Relaxed point defects in SnZnAl3P5 (P1)

Each is one defect in a periodic cell, named by the atoms that it adds and removes. Nearby atoms may have rearranged, and its site needn't be the most stable one. Unless it was free, the lattice is the bulk crystal's, which may come from another functional.

One interstitial P atom (Al15P26Sn5Zn5, charge -2, atomic moments summing to 0.5 μB), loosely relaxed in r2SCAN:
51
Lattice="-8.7689 -0.0012 5.5444 0.0003 -8.7693 5.5469 4.3868 4.3838 8.3193" pbc="T T T"
Zn -0.798 -2.752 2.673
P -4.318 0.063 4.021
P -2.491 -3.443 4.207
Sn 0.086 -0.162 5.348
Al -3.398 -1.593 5.385
Al -1.74 -5.262 5.542
P -5.31 -2.183 6.515
P -3.452 -6.237 6.781
P -0.151 -4.315 7.028
P -1.82 -0.835 6.963
P 1.758 0.931 6.972
P -6.997 0.952 7.064
Sn -3.797 -3.912 7.858
Al -2.619 -7.832 8.239
Al 0.772 -6.056 8.313
Al -6.037 -0.827 8.278
Al 2.522 -0.85 8.283
Al -2.665 0.872 8.322
Al 0.885 2.65 8.309
P -6.17 -4.27 8.42
Zn -0.942 -2.533 8.383
P -7.392 -2.479 9.254
P -0.973 -6.897 9.666
P 0.885 -1.806 9.675
P -4.383 0.03 9.708
P -0.923 1.837 9.659
P 2.487 -5.302 9.772
P 2.589 3.443 9.788
P -2.494 -3.391 9.959
P -6.589 -5.613 10.078
Zn -5.196 -7.175 11.119
Al 1.614 -3.552 11.106
Al -3.565 -1.684 11.107
Zn -5.29 1.743 11.109
Al -1.741 3.524 11.143
Al -1.759 -5.254 11.167
Al -7.133 -3.681 11.248
Sn 0 0.015 11.156
P -5.375 -2.574 12.41
P 3.364 -2.612 12.377
P -3.47 2.526 12.43
P -3.503 -6.197 12.457
P -0.041 -4.412 12.522
P -1.865 -0.9 12.587
Sn -4.427 -4.374 13.916
Zn -0.908 -2.662 13.865
Sn -4.379 4.369 13.866
Al -2.662 0.836 13.975
P -4.501 -0.113 15.125
P -2.585 -3.475 15.353
Al -3.636 -1.758 16.592

One interstitial Al atom (Al16P25Sn5Zn5, charge +3), relaxed in r2SCAN:
51
Lattice="-8.7689 -0.0012 5.5444 0.0003 -8.7693 5.5469 4.3868 4.3838 8.3193" pbc="T T T"
Zn -0.839 -2.503 2.738
P 0.931 -1.815 4.085
P -4.379 0.001 4.127
P -2.598 -3.506 4.22
Al -3.526 -1.628 5.549
Sn -0.004 0.017 5.523
Sn -8.696 -0.071 5.643
Al -1.741 -5.254 5.707
P -3.501 -6.215 6.884
P 0.034 -4.361 6.925
P -5.288 -2.544 6.858
P -1.812 -0.899 6.988
P -6.911 0.95 7.015
P 1.814 0.956 6.961
Zn -0.964 -2.699 8.231
Al 2.642 -0.848 8.171
Al -2.673 -7.887 8.328
Al 0.86 -6.093 8.294
Sn -4.35 -4.369 8.345
Al -6.103 -0.84 8.342
Al -2.708 0.88 8.278
Al 0.851 2.676 8.252
P -0.93 -6.918 9.62
P -0.968 1.883 9.586
P 0.977 -1.735 9.719
P -4.379 0.019 9.675
P 2.51 3.499 9.732
P -6.192 -5.294 9.757
P -2.534 -3.442 9.802
Al -3.557 -1.704 11.028
Zn -5.264 1.72 11.035
Zn -5.247 -7.051 11.052
Al -1.731 -5.237 11.118
Al 1.702 -3.608 11.1
Al -7.062 -3.528 11.053
Al 2.669 -0.753 11.069
Sn -0.228 0.079 11.119
Al -1.735 3.547 11.121
P -3.475 -6.205 12.375
P -5.316 -2.584 12.365
P 3.482 -2.538 12.411
P -3.491 2.569 12.385
P -0.011 -4.365 12.467
P -1.925 -0.945 12.589
Sn -4.381 -4.406 13.849
Zn -0.86 -2.663 13.846
Al -2.619 0.934 13.829
P -4.39 -0.038 15.205
P -6.211 -5.304 15.286
P -2.545 -3.495 15.284
Al -3.382 -1.776 16.591

One interstitial Al atom (Al16P25Sn5Zn5, charge +2, atomic moments summing to 0.5 μB), relaxed in r2SCAN:
51
Lattice="-8.7689 -0.0012 5.5444 0.0003 -8.7693 5.5469 4.3868 4.3838 8.3193" pbc="T T T"
Zn -0.838 -2.495 2.765
P 0.942 -1.813 4.103
P -4.392 0.022 4.119
P -2.608 -3.48 4.24
Al -3.552 -1.628 5.525
Sn -0.003 0.021 5.531
Sn -8.707 -0.064 5.589
Al -1.737 -5.238 5.678
P -3.483 -6.212 6.882
P 0.025 -4.364 6.939
P -5.294 -2.551 6.865
P -1.833 -0.898 6.97
P -6.916 0.922 7.026
P 1.821 0.956 6.968
Zn -0.944 -2.668 8.244
Al 2.647 -0.853 8.177
Al -2.669 -7.897 8.319
Al 0.871 -6.108 8.286
Sn -4.354 -4.38 8.347
Al -6.098 -0.843 8.347
Al -2.708 0.878 8.275
Al 0.867 2.678 8.27
P -0.928 -6.92 9.619
P -0.979 1.898 9.576
P 0.951 -1.76 9.683
P -4.367 0.005 9.68
P 2.526 3.486 9.75
P -6.201 -5.3 9.764
P -2.53 -3.445 9.794
Al -3.544 -1.715 11.036
Al 2.631 -0.719 11.041
Zn -5.246 1.713 11.043
Zn -5.261 -7.053 11.07
Al -1.726 -5.237 11.118
Al 1.715 -3.589 11.09
Al -7.069 -3.537 11.066
Sn -0.231 0.083 11.11
Al -1.744 3.55 11.119
P -3.475 -6.201 12.377
P -5.313 -2.589 12.366
P 3.458 -2.492 12.391
P -3.455 2.528 12.38
P 0.004 -4.377 12.462
P -1.91 -0.972 12.595
Al -2.611 0.91 13.82
Sn -4.377 -4.407 13.864
Zn -0.845 -2.681 13.853
P -4.385 -0.011 15.203
P -6.21 -5.315 15.296
P -2.549 -3.476 15.302
Al -3.42 -1.752 16.6

One interstitial Sn atom (Al15P25Sn6Zn5, charge +4), relaxed in r2SCAN:
51
Lattice="-8.7689 -0.0012 5.5444 0.0003 -8.7693 5.5469 4.3868 4.3838 8.3193" pbc="T T T"
Zn -0.937 -2.388 2.582
Sn -0.012 -4.271 4.097
P 1.011 -1.798 4.198
P -4.387 -0.034 4.173
P -2.596 -3.527 4.278
Al -3.498 -1.682 5.556
Sn -8.692 -0.022 5.557
Sn -0.016 0.049 5.635
Al -1.953 -5.36 5.74
P 0.013 -4.373 6.87
P -5.288 -2.565 6.85
P -3.613 -6.284 6.993
P -1.833 -0.928 7.011
P -6.924 0.893 7.029
P 1.869 0.914 7.019
Al 0.828 2.636 8.241
Al 0.89 -6.155 8.291
Zn -0.907 -2.656 8.283
Al -6.038 -0.869 8.321
Al -2.683 0.851 8.312
Al -2.684 -7.913 8.408
Sn -4.388 -4.341 8.364
Al 2.608 -0.853 8.384
P -0.91 -6.935 9.633
P 0.912 -1.89 9.614
P -0.909 1.789 9.621
P -4.368 -0.005 9.702
P 2.481 3.593 9.66
P -6.252 -5.297 9.816
P -2.54 -3.477 9.787
Al 1.688 -3.57 11.047
Al -3.447 -1.693 11.037
Sn -0.02 -0.074 11.037
Zn -5.233 -7.13 11.133
Al -1.714 -5.243 11.119
Zn -5.258 1.694 11.055
Al -1.684 3.419 11.159
Al -6.804 -3.419 11.32
P -3.448 -6.23 12.377
P 3.447 -2.552 12.407
P -3.483 2.529 12.402
P 0.019 -4.389 12.454
P -5.116 -2.496 12.549
P -1.806 -0.922 12.551
Zn -0.87 -2.69 13.787
Al -2.616 0.878 13.842
Sn -4.345 -4.488 13.903
P -6.22 -5.334 15.301
P -2.447 -3.642 15.275
P -4.317 -0.083 15.255
Al -3.42 -1.983 16.475

One interstitial Sn atom (Al15P25Sn6Zn5, charge +2), loosely relaxed in r2SCAN:
51
Lattice="-8.7689 -0.0012 5.5444 0.0003 -8.7693 5.5469 4.3868 4.3838 8.3193" pbc="T T T"
Zn -0.976 -2.336 2.541
Sn -0.052 -4.227 4.04
P 0.997 -1.764 4.181
P -4.38 -0.034 4.167
P -2.626 -3.472 4.268
Sn -8.702 -0.024 5.532
Al -3.525 -1.689 5.567
Sn -0.018 0.027 5.629
Al -1.858 -5.347 5.728
P -3.588 -6.249 6.935
P -5.306 -2.557 6.883
P 0.009 -4.407 6.985
P -1.829 -0.955 7.025
P -6.928 0.901 7.022
P 1.858 0.912 7.025
Al 0.826 2.651 8.235
Al 0.879 -6.149 8.32
Zn -0.859 -2.67 8.336
Al -6.065 -0.846 8.342
Al -2.661 0.831 8.326
Al -2.705 -7.884 8.372
Sn -4.368 -4.361 8.365
Al 2.633 -0.862 8.373
P -0.929 -6.953 9.645
P -0.902 1.789 9.622
P 2.461 3.643 9.626
P 0.944 -1.868 9.651
P -4.356 -0.017 9.706
P -6.172 -5.349 9.799
P -2.536 -3.473 9.796
Zn -5.222 -7.106 11.109
Al -1.738 -5.255 11.117
Al 1.716 -3.588 11.068
Al -3.468 -1.713 11.055
Sn -0.009 -0.053 11.075
Zn -5.243 1.684 11.069
Al -1.684 3.44 11.146
Al -6.862 -3.508 11.289
P -3.444 -6.262 12.405
P -0.001 -4.4 12.431
P 3.463 -2.613 12.395
P -3.459 2.519 12.4
P -5.162 -2.537 12.516
P -1.817 -0.936 12.549
Zn -0.877 -2.705 13.792
Al -2.612 0.868 13.841
Sn -4.344 -4.492 13.901
P -4.335 -0.024 15.202
P -6.201 -5.355 15.312
P -2.47 -3.613 15.283
Al -3.408 -1.925 16.51

One interstitial Sn atom (Al15P25Sn6Zn5, charge +3, atomic moments summing to 0.6 μB), loosely relaxed in r2SCAN:
51
Lattice="-8.7689 -0.0012 5.5444 0.0003 -8.7693 5.5469 4.3868 4.3838 8.3193" pbc="T T T"
Zn -0.965 -2.368 2.567
Sn -0.024 -4.254 4.072
P 1.002 -1.784 4.19
P -4.384 -0.033 4.171
P -2.61 -3.499 4.272
Sn -8.697 -0.021 5.543
Al -3.511 -1.685 5.562
Sn -0.015 0.038 5.633
Al -1.908 -5.35 5.735
P 0.013 -4.394 6.927
P -5.297 -2.56 6.866
P -3.602 -6.265 6.962
P -1.831 -0.939 7.016
P -6.929 0.894 7.031
P 1.866 0.914 7.023
Al 0.828 2.645 8.239
Al 0.884 -6.151 8.307
Zn -0.887 -2.665 8.301
Al -6.05 -0.859 8.335
Al -2.671 0.843 8.32
Al -2.694 -7.898 8.388
Sn -4.378 -4.351 8.365
Al 2.62 -0.857 8.381
P -0.92 -6.944 9.639
P 0.925 -1.882 9.628
P -0.904 1.791 9.625
P 2.474 3.617 9.644
P -4.361 -0.009 9.704
P -6.211 -5.322 9.806
P -2.537 -3.475 9.791
Al -3.455 -1.701 11.045
Zn -5.235 -7.121 11.124
Al -1.727 -5.25 11.119
Al 1.703 -3.576 11.057
Sn -0.012 -0.066 11.055
Zn -5.251 1.692 11.06
Al -1.685 3.432 11.154
Al -6.831 -3.458 11.308
P -3.449 -6.249 12.389
P 0.01 -4.395 12.441
P 3.456 -2.583 12.4
P -3.472 2.523 12.402
P -5.137 -2.514 12.533
P -1.811 -0.927 12.55
Zn -0.874 -2.697 13.785
Al -2.616 0.872 13.844
Sn -4.345 -4.491 13.9
P -4.328 -0.052 15.233
P -6.21 -5.342 15.306
P -2.458 -3.629 15.275
Al -3.41 -1.956 16.489

P in place of one Zn atom (Al15P26Sn5Zn4, charge +3), relaxed in r2SCAN:
50
Lattice="-8.7689 -0.0012 5.5444 0.0003 -8.7693 5.5469 4.3868 4.3838 8.3193" pbc="T T T"
Zn -0.856 -2.662 2.766
P 0.96 -1.831 4.057
P -2.577 -3.405 4.213
P -4.418 0.092 4.215
Al -1.75 -5.195 5.551
Al -3.498 -1.733 5.599
Sn 0.074 -0.028 5.58
P -3.47 -6.225 6.825
P -0.005 -4.354 6.89
P -5.311 -2.591 6.881
P -6.847 0.944 6.93
P -1.798 -0.906 6.993
P 1.866 0.923 7.041
Al -2.62 -7.849 8.286
Al 0.897 -6.013 8.261
Sn -4.285 -4.41 8.31
Zn -0.845 -2.644 8.303
Al -2.655 0.815 8.335
Al 0.871 2.671 8.281
Al -6.014 -0.895 8.374
Al 2.67 -0.851 8.392
P -0.847 -6.981 9.593
P 0.918 -1.818 9.646
P -0.923 1.873 9.647
P -4.352 0.018 9.716
P -6.165 -5.412 9.807
P -2.529 -3.458 9.78
P 2.549 3.463 9.798
Al -1.686 -5.26 11.019
P -5.257 -7.052 11.079
Al -7.043 -3.502 11.125
Al 1.659 -3.534 11.08
Al -3.494 -1.715 11.066
Sn -0.012 -0.007 11.106
Zn -5.249 1.718 11.093
Al -1.819 3.53 11.119
P -3.542 -6.254 12.329
P -5.299 -2.531 12.402
P 3.411 -2.548 12.405
P -3.472 2.539 12.447
P -0.039 -4.419 12.463
P -1.834 -0.925 12.544
Sn 4.337 -4.396 13.827
Zn -0.876 -2.672 13.81
Sn -4.453 -4.362 13.882
Al -2.675 0.823 13.879
P -6.227 -5.323 15.328
P -2.557 -3.497 15.28
P -4.348 -0.012 15.293
Al -3.571 -1.814 16.58

P in place of one Zn atom (Al15P26Sn5Zn4, charge +1, atomic moments summing to 0.9 μB), loosely relaxed in r2SCAN:
50
Lattice="-8.7689 -0.0012 5.5444 0.0003 -8.7693 5.5469 4.3868 4.3838 8.3193" pbc="T T T"
Zn -0.871 -2.665 2.752
P 0.918 -1.81 4.068
P -2.55 -3.457 4.237
P -4.369 -0.005 4.189
Al -1.732 -5.238 5.568
Al -3.493 -1.753 5.573
Sn 0.032 0.004 5.556
P -3.477 -6.206 6.854
P 0.011 -4.364 6.888
P -5.308 -2.575 6.867
P -6.923 0.877 6.943
P -1.812 -0.908 6.993
P 1.833 0.938 7.021
Al 0.901 -6.061 8.233
Al -2.656 -7.859 8.304
Sn -4.376 -4.407 8.347
Zn -0.853 -2.658 8.288
Al -6.081 -0.885 8.345
Al -2.655 0.832 8.341
Al 0.834 2.669 8.292
Al 2.651 -0.845 8.354
P -0.876 -6.932 9.592
P 0.918 -1.82 9.633
P -4.382 0.004 9.684
P -0.94 1.847 9.672
P -6.212 -5.341 9.789
P -2.549 -3.447 9.763
P 2.482 3.451 9.804
Al -1.653 -5.202 11.049
Al -7.056 -3.515 11.055
Al 1.721 -3.526 11.058
Al -3.512 -1.709 11.053
Sn 0.006 -0.014 11.12
Zn -5.26 1.717 11.068
Al -1.8 3.548 11.137
P -5.093 -7.277 11.265
P -3.355 -6.195 12.409
P -5.32 -2.534 12.382
P 3.446 -2.549 12.387
P -3.497 2.557 12.433
P 0.029 -4.379 12.455
P -1.844 -0.922 12.541
Zn -0.868 -2.671 13.828
Sn -4.383 -4.354 13.854
Sn 4.301 -4.398 13.871
Al -2.679 0.852 13.864
P -4.378 0.002 15.242
P -6.202 -5.316 15.278
P -2.552 -3.456 15.318
Al -3.524 -1.718 16.607

P in place of one Zn atom (Al15P26Sn5Zn4, charge +2, atomic moments summing to 0.5 μB), relaxed in r2SCAN:
50
Lattice="-8.7689 -0.0012 5.5444 0.0003 -8.7693 5.5469 4.3868 4.3838 8.3193" pbc="T T T"
Zn -0.856 -2.663 2.766
P 0.942 -1.822 4.076
P -2.561 -3.437 4.223
P -4.396 0.034 4.17
Al -1.737 -5.215 5.566
Al -3.503 -1.738 5.568
Sn 0.046 -0.008 5.575
P -3.469 -6.22 6.84
P 0.005 -4.359 6.899
P -5.311 -2.578 6.873
P -1.813 -0.918 6.988
P -6.915 0.911 6.961
P 1.856 0.925 7.031
Al -2.637 -7.867 8.294
Al 0.889 -6.043 8.262
Sn -4.31 -4.402 8.323
Zn -0.848 -2.648 8.302
Al -2.648 0.822 8.333
Al 0.86 2.667 8.285
Sn 4.335 4.36 8.3
Al -6.051 -0.887 8.365
Al 2.664 -0.852 8.376
P -0.875 -6.956 9.602
P 0.921 -1.819 9.646
P -0.927 1.849 9.647
P -4.362 0.011 9.699
P -6.208 -5.354 9.762
P -2.529 -3.458 9.783
P 2.531 3.453 9.797
P -5.255 -7.047 11.081
Al -1.679 -5.242 11.061
Al -7.045 -3.506 11.108
Al 1.696 -3.53 11.074
Al -3.503 -1.714 11.058
Sn -0.005 -0.009 11.113
Zn -5.252 1.716 11.078
Al -1.794 3.522 11.118
P -3.446 -6.214 12.401
P 3.435 -2.552 12.409
P -5.303 -2.535 12.399
P -3.474 2.54 12.434
P 0.002 -4.398 12.46
P -1.837 -0.932 12.542
Zn -0.87 -2.676 13.82
Sn -4.413 -4.362 13.88
Al -2.671 0.832 13.87
P -6.217 -5.32 15.308
P -2.546 -3.484 15.304
P -4.361 -0.004 15.268
Al -3.558 -1.78 16.579

P in place of one Al atom (Al14P26Sn5Zn5, charge +1, atomic moments summing to 0.5 μB), loosely relaxed in r2SCAN:
50
Lattice="-8.7689 -0.0012 5.5444 0.0003 -8.7693 5.5469 4.3868 4.3838 8.3193" pbc="T T T"
Sn -0.008 -0.025 0.022
Zn -0.885 -2.72 2.746
P 0.935 -1.932 4.135
P -2.569 -3.456 4.234
P -4.402 0.043 4.157
Al -1.793 -5.254 5.544
Al -3.533 -1.697 5.502
Sn 0.018 -0.014 5.589
P 0 -4.396 6.839
P -5.314 -2.566 6.847
P -3.494 -6.215 6.895
P -1.846 -0.919 6.981
P -6.956 0.869 7.048
P 1.844 0.927 7.006
Al -2.676 -7.914 8.322
Al 0.895 -6.112 8.275
Zn -0.844 -2.645 8.268
Al 2.65 -0.853 8.333
Al -2.66 0.876 8.303
Al 0.87 2.669 8.293
Sn -4.375 -4.365 8.351
Al -6.074 -0.908 8.368
P -0.905 -6.949 9.617
P 0.929 -1.833 9.625
P -0.924 1.844 9.633
P -4.357 -0.002 9.677
P -6.292 -5.26 9.802
P -2.509 -3.479 9.764
P 2.553 3.449 9.79
Al -3.455 -1.704 11.02
Zn -5.278 -7.038 11.14
Al -1.709 -5.254 11.126
P -7.073 -3.553 11.089
Al 1.705 -3.537 11.076
Sn 0.006 -0.004 11.089
Zn -5.248 1.712 11.055
Al -1.737 3.536 11.129
P -3.462 -6.194 12.41
P 3.435 -2.567 12.416
P -5.239 -2.518 12.376
P -3.472 2.554 12.405
P 0.014 -4.385 12.471
P -1.819 -0.925 12.529
Zn -0.876 -2.668 13.844
Al -2.672 0.849 13.835
Sn -4.366 -4.378 13.885
P -4.377 -0.008 15.21
P -6.217 -5.307 15.296
P -2.552 -3.444 15.351
Al -3.578 -1.711 16.599

Zn in place of one P atom (Al15P24Sn5Zn6, charge +1), loosely relaxed in r2SCAN:
50
Lattice="-8.7689 -0.0012 5.5444 0.0003 -8.7693 5.5469 4.3868 4.3838 8.3193" pbc="T T T"
Zn -0.876 -2.635 2.702
P 0.921 -1.834 4.084
P -4.39 -0.038 4.103
P -2.54 -3.442 4.218
Al -1.755 -5.248 5.538
Al -3.528 -1.727 5.507
Sn 0.021 -0.043 5.586
P -3.467 -6.211 6.858
P 0.023 -4.433 6.885
P -5.332 -2.503 6.871
P -1.848 -0.953 6.976
Zn -6.935 0.841 7.041
P 1.827 0.91 7.011
Al -2.669 -7.938 8.256
Sn -4.381 -4.379 8.31
Zn -0.888 -2.683 8.292
Al -2.629 0.812 8.337
Al 0.868 2.671 8.272
Al 2.645 -0.859 8.351
Al 0.803 -5.921 8.494
Al -5.964 -0.9 8.553
P -0.941 -6.997 9.644
P 0.885 -1.828 9.603
P -0.909 1.827 9.626
P -6.261 -5.304 9.738
P 2.557 3.473 9.698
P -2.552 -3.498 9.788
P -4.255 -0.021 9.797
Zn -4.949 -6.897 10.805
Al -1.734 -5.265 11.13
Al -7.034 -3.519 11.089
Al 1.656 -3.5 11.066
Al -3.448 -1.757 11.132
Sn 0.012 -0.01 11.105
Zn -5.244 1.673 11.104
Al -1.776 3.501 11.096
P 3.374 -2.507 12.31
P -5.298 -2.563 12.413
P -3.494 2.558 12.387
P -3.463 -6.242 12.458
P -0.015 -4.389 12.453
P -1.798 -0.905 12.588
Sn -4.386 -4.386 13.894
Zn -0.863 -2.671 13.853
Al -2.695 0.897 13.851
P -4.386 0.012 15.215
P -2.557 -3.467 15.324
P -6.181 -5.31 15.374
Al -3.568 -1.721 16.564
Sn -4.396 -4.293 19.31

Zn in place of one P atom (Al15P24Sn5Zn6, charge +5), loosely relaxed in r2SCAN:
50
Lattice="-8.7689 -0.0012 5.5444 0.0003 -8.7693 5.5469 4.3868 4.3838 8.3193" pbc="T T T"
Zn -0.875 -2.726 2.729
P 0.872 -1.819 4.065
P -4.365 -0.037 4.101
P -2.548 -3.471 4.202
Al -1.806 -5.245 5.547
Al -3.482 -1.73 5.468
Sn 0.037 -0.008 5.576
P -3.491 -6.235 6.824
P -0.042 -4.355 6.822
P -5.277 -2.578 6.8
P -1.815 -0.961 6.942
P 1.81 0.92 7.043
Al -2.696 -7.906 8.252
Sn -4.382 -4.435 8.29
Zn -0.904 -2.665 8.295
Al -2.514 0.797 8.287
Al 0.825 2.657 8.288
Al 2.636 -0.848 8.373
Al 0.572 -5.663 8.55
Zn -5.242 1.723 8.465
Al -5.912 -1.304 8.61
P 0.881 -1.842 9.605
P -0.984 -6.979 9.653
P -6.266 -5.284 9.733
P -4.304 -0.005 9.71
P -0.911 1.82 9.651
P -2.584 -3.495 9.761
P 2.534 3.419 9.792
Zn -4.978 -6.898 10.726
Al -1.759 -5.246 11.099
Al -7.059 -3.516 11.063
Al 1.583 -3.457 11.13
Al -3.457 -1.82 11.146
Sn 0.017 -0.019 11.105
Al -1.72 3.546 11.067
Zn -5.254 1.687 11.234
P 3.427 -2.534 12.345
P -5.358 -2.496 12.365
P -3.387 2.548 12.417
P -3.557 -6.228 12.501
P -0.055 -4.416 12.473
P -1.825 -0.907 12.535
Sn 4.032 -4.568 13.584
Zn -0.879 -2.655 13.811
Sn -4.347 -4.191 13.87
Al -2.692 0.817 13.887
P -4.394 -0.015 15.229
P -6.201 -5.301 15.273
P -2.516 -3.435 15.325
Al -3.52 -1.717 16.561

Zn in place of one P atom (Al15P24Sn5Zn6, charge -1), loosely relaxed in r2SCAN:
50
Lattice="-8.7689 -0.0012 5.5444 0.0003 -8.7693 5.5469 4.3868 4.3838 8.3193" pbc="T T T"
Zn -0.835 -2.644 2.76
P 0.985 -1.813 4.069
P -4.361 -0.036 4.134
P -2.522 -3.455 4.255
Al -3.506 -1.736 5.541
Sn 0.046 0.003 5.53
Al -1.704 -5.23 5.602
Sn -8.631 0.04 5.582
P -3.42 -6.267 6.891
P -0.045 -4.236 6.946
P -5.266 -2.635 6.875
P -1.838 -0.856 6.969
P 1.844 0.919 7.012
Zn -6.896 0.959 7.209
Al -2.601 -7.964 8.304
Al 0.902 -5.925 8.267
Sn -4.357 -4.455 8.343
Zn -0.933 -2.57 8.33
Al -5.95 -0.906 8.327
Al 0.905 2.675 8.296
Al 2.648 -0.842 8.373
Al -2.653 0.857 8.359
P -0.89 -6.914 9.624
P 0.891 -1.799 9.65
P -0.896 1.841 9.641
P 2.597 3.443 9.733
P -6.253 -5.313 9.805
P -2.561 -3.486 9.816
P -4.295 -0.041 9.758
P 2.531 -5.227 9.856
Zn -4.983 -6.935 10.903
Zn -5.252 1.71 11.049
Al -1.704 -5.251 11.141
Al -7.073 -3.486 11.114
Al 1.712 -3.452 11.139
Al -3.469 -1.732 11.122
Sn 0.023 0.014 11.14
Al -1.756 3.5 11.134
P -5.304 -2.542 12.435
P 3.437 -2.521 12.422
P -3.479 2.517 12.38
P -3.45 -6.187 12.488
P 0.015 -4.385 12.484
P -1.788 -0.942 12.589
Sn -4.411 -4.367 13.941
Zn -0.842 -2.688 13.891
Al -2.665 0.861 13.851
P -4.363 -0.002 15.243
P -2.548 -3.463 15.363
Al -3.554 -1.727 16.628

Zn in place of one P atom (Al15P24Sn5Zn6, charge -3), relaxed in r2SCAN:
50
Lattice="-8.7689 -0.0012 5.5444 0.0003 -8.7693 5.5469 4.3868 4.3838 8.3193" pbc="T T T"
Zn -0.891 -2.587 2.759
P 0.895 -1.808 4.062
P -4.367 -0.016 4.152
P -2.542 -3.442 4.25
Sn 0.001 -8.75 5.547
Al -3.488 -1.709 5.536
Al -1.762 -5.254 5.571
Sn 0.067 0.003 5.575
P -3.516 -6.208 6.856
P -0.006 -4.426 6.852
P -5.302 -2.541 6.867
P -1.793 -0.92 6.997
P -6.935 0.93 7.002
P 1.823 1.006 7.059
Al -2.681 -7.879 8.318
Al 0.876 -6.072 8.284
Zn -0.799 -2.698 8.26
Al 2.687 -0.835 8.334
Al -2.657 0.899 8.262
Al 0.82 2.744 8.257
Sn -4.374 -4.38 8.369
Al -6.108 -0.836 8.366
P -0.916 -6.929 9.627
P 0.929 -1.769 9.641
P -4.338 0.052 9.631
P -0.925 1.856 9.637
P -6.255 -5.343 9.712
P -2.496 -3.436 9.737
P 2.514 3.511 9.739
Al 1.697 -3.53 11.026
Al -3.571 -1.715 11.042
Zn -5.228 -7.024 11.063
Al -1.756 -5.219 11.1
Al -7.017 -3.534 11.071
Sn -0.016 -0.004 11.148
Zn -5.27 1.718 11.059
Al -1.735 3.549 11.121
Zn -5.402 -2.404 12.296
P -3.445 -6.203 12.393
P -0.029 -4.313 12.439
P 3.443 -2.548 12.372
P -3.466 2.563 12.42
P -1.893 -0.883 12.528
Sn -4.498 -4.227 13.705
Zn -0.966 -2.636 13.856
Al -2.697 0.862 13.882
P -6.213 -5.325 15.303
P -2.596 -3.525 15.322
P -4.391 0.072 15.292
Al -3.512 -1.738 16.537

Zn in place of one P atom (Al15P24Sn5Zn6, charge +4, atomic moments summing to 0.4 μB), relaxed in r2SCAN:
50
Lattice="-8.7689 -0.0012 5.5444 0.0003 -8.7693 5.5469 4.3868 4.3838 8.3193" pbc="T T T"
Zn -0.871 -2.71 2.742
P 0.879 -1.82 4.084
P -4.359 -0.03 4.122
P -2.544 -3.464 4.221
Al -3.485 -1.725 5.497
Al -1.786 -5.236 5.567
Sn 0.029 -0.008 5.588
P -3.492 -6.224 6.835
P -5.289 -2.559 6.827
P -0.015 -4.375 6.86
P -1.821 -0.944 6.975
P 1.827 0.921 7.038
Zn -5.581 1.56 8.169
Al -2.686 -7.893 8.273
Sn -4.38 -4.413 8.308
Zn -0.888 -2.666 8.307
Al -2.554 0.825 8.319
Al 0.836 2.656 8.282
Al 2.649 -0.85 8.37
Al 0.707 -5.839 8.456
Al -5.985 -1.138 8.534
P -0.949 -6.975 9.643
P 0.898 -1.834 9.616
P -6.257 -5.287 9.748
P -4.325 0.038 9.72
P -0.901 1.825 9.663
P -2.573 -3.483 9.767
P 2.536 3.433 9.797
Zn -5.014 -6.918 10.797
Al -1.752 -5.248 11.094
Al -7.052 -3.514 11.077
Al 1.612 -3.493 11.099
Al -3.486 -1.783 11.111
Sn 0.022 -0.02 11.119
Al -1.711 3.549 11.085
Zn -5.256 1.709 11.18
P -5.339 -2.516 12.385
P 3.428 -2.523 12.352
P -3.391 2.548 12.421
P -3.53 -6.229 12.5
P -0.039 -4.414 12.466
P -1.834 -0.911 12.532
Sn 4.073 -4.541 13.613
Zn -0.876 -2.661 13.811
Sn -4.341 -4.25 13.882
Al -2.68 0.824 13.89
P -4.386 -0.007 15.236
P -6.167 -5.313 15.302
P -2.516 -3.439 15.331
Al -3.515 -1.714 16.571

Zn in place of one P atom (Al15P24Sn5Zn6, charge -2, atomic moments summing to 0.4 μB), relaxed in r2SCAN:
50
Lattice="-8.7689 -0.0012 5.5444 0.0003 -8.7693 5.5469 4.3868 4.3838 8.3193" pbc="T T T"
Zn -0.906 -2.585 2.759
P 0.876 -1.791 4.054
P -2.558 -3.453 4.242
P -4.367 -0.005 4.15
Sn -0.004 -8.751 5.549
Al -3.497 -1.706 5.523
Al -1.745 -5.247 5.569
Sn 0.049 0.017 5.573
P -3.502 -6.202 6.85
P 0.006 -4.396 6.862
P -5.297 -2.535 6.863
P -1.803 -0.926 6.988
P -6.944 0.94 6.995
P 1.819 1.008 7.049
Al -2.682 -7.879 8.314
Al 0.865 -6.072 8.281
Zn -0.808 -2.674 8.281
Al -6.134 -0.834 8.345
Al 2.756 -0.764 8.34
Al -2.658 0.878 8.27
Al 0.818 2.741 8.263
Sn -4.381 -4.382 8.351
P -0.929 -6.916 9.629
P 0.975 -1.772 9.609
P -4.379 0.064 9.634
P -0.931 1.843 9.634
P -6.247 -5.363 9.694
P 2.512 3.508 9.738
P -2.543 -3.419 9.769
Al -7.023 -3.547 10.994
Al 1.704 -3.524 11.031
Al -3.582 -1.647 11.029
Zn -5.229 -7.028 11.07
Al -1.767 -5.215 11.112
Sn -0.003 -0.014 11.113
Zn -5.274 1.732 11.076
Al -1.726 3.538 11.13
Zn -5.419 -2.477 12.35
P -3.448 -6.218 12.41
P -0.023 -4.324 12.43
P 3.447 -2.55 12.374
P -3.468 2.566 12.419
P -1.884 -0.9 12.527
Sn -4.47 -4.304 13.778
Zn -0.944 -2.658 13.853
Al -2.676 0.876 13.873
P -6.23 -5.333 15.315
P -2.58 -3.534 15.324
P -4.35 0.087 15.309
Al -3.515 -1.754 16.538
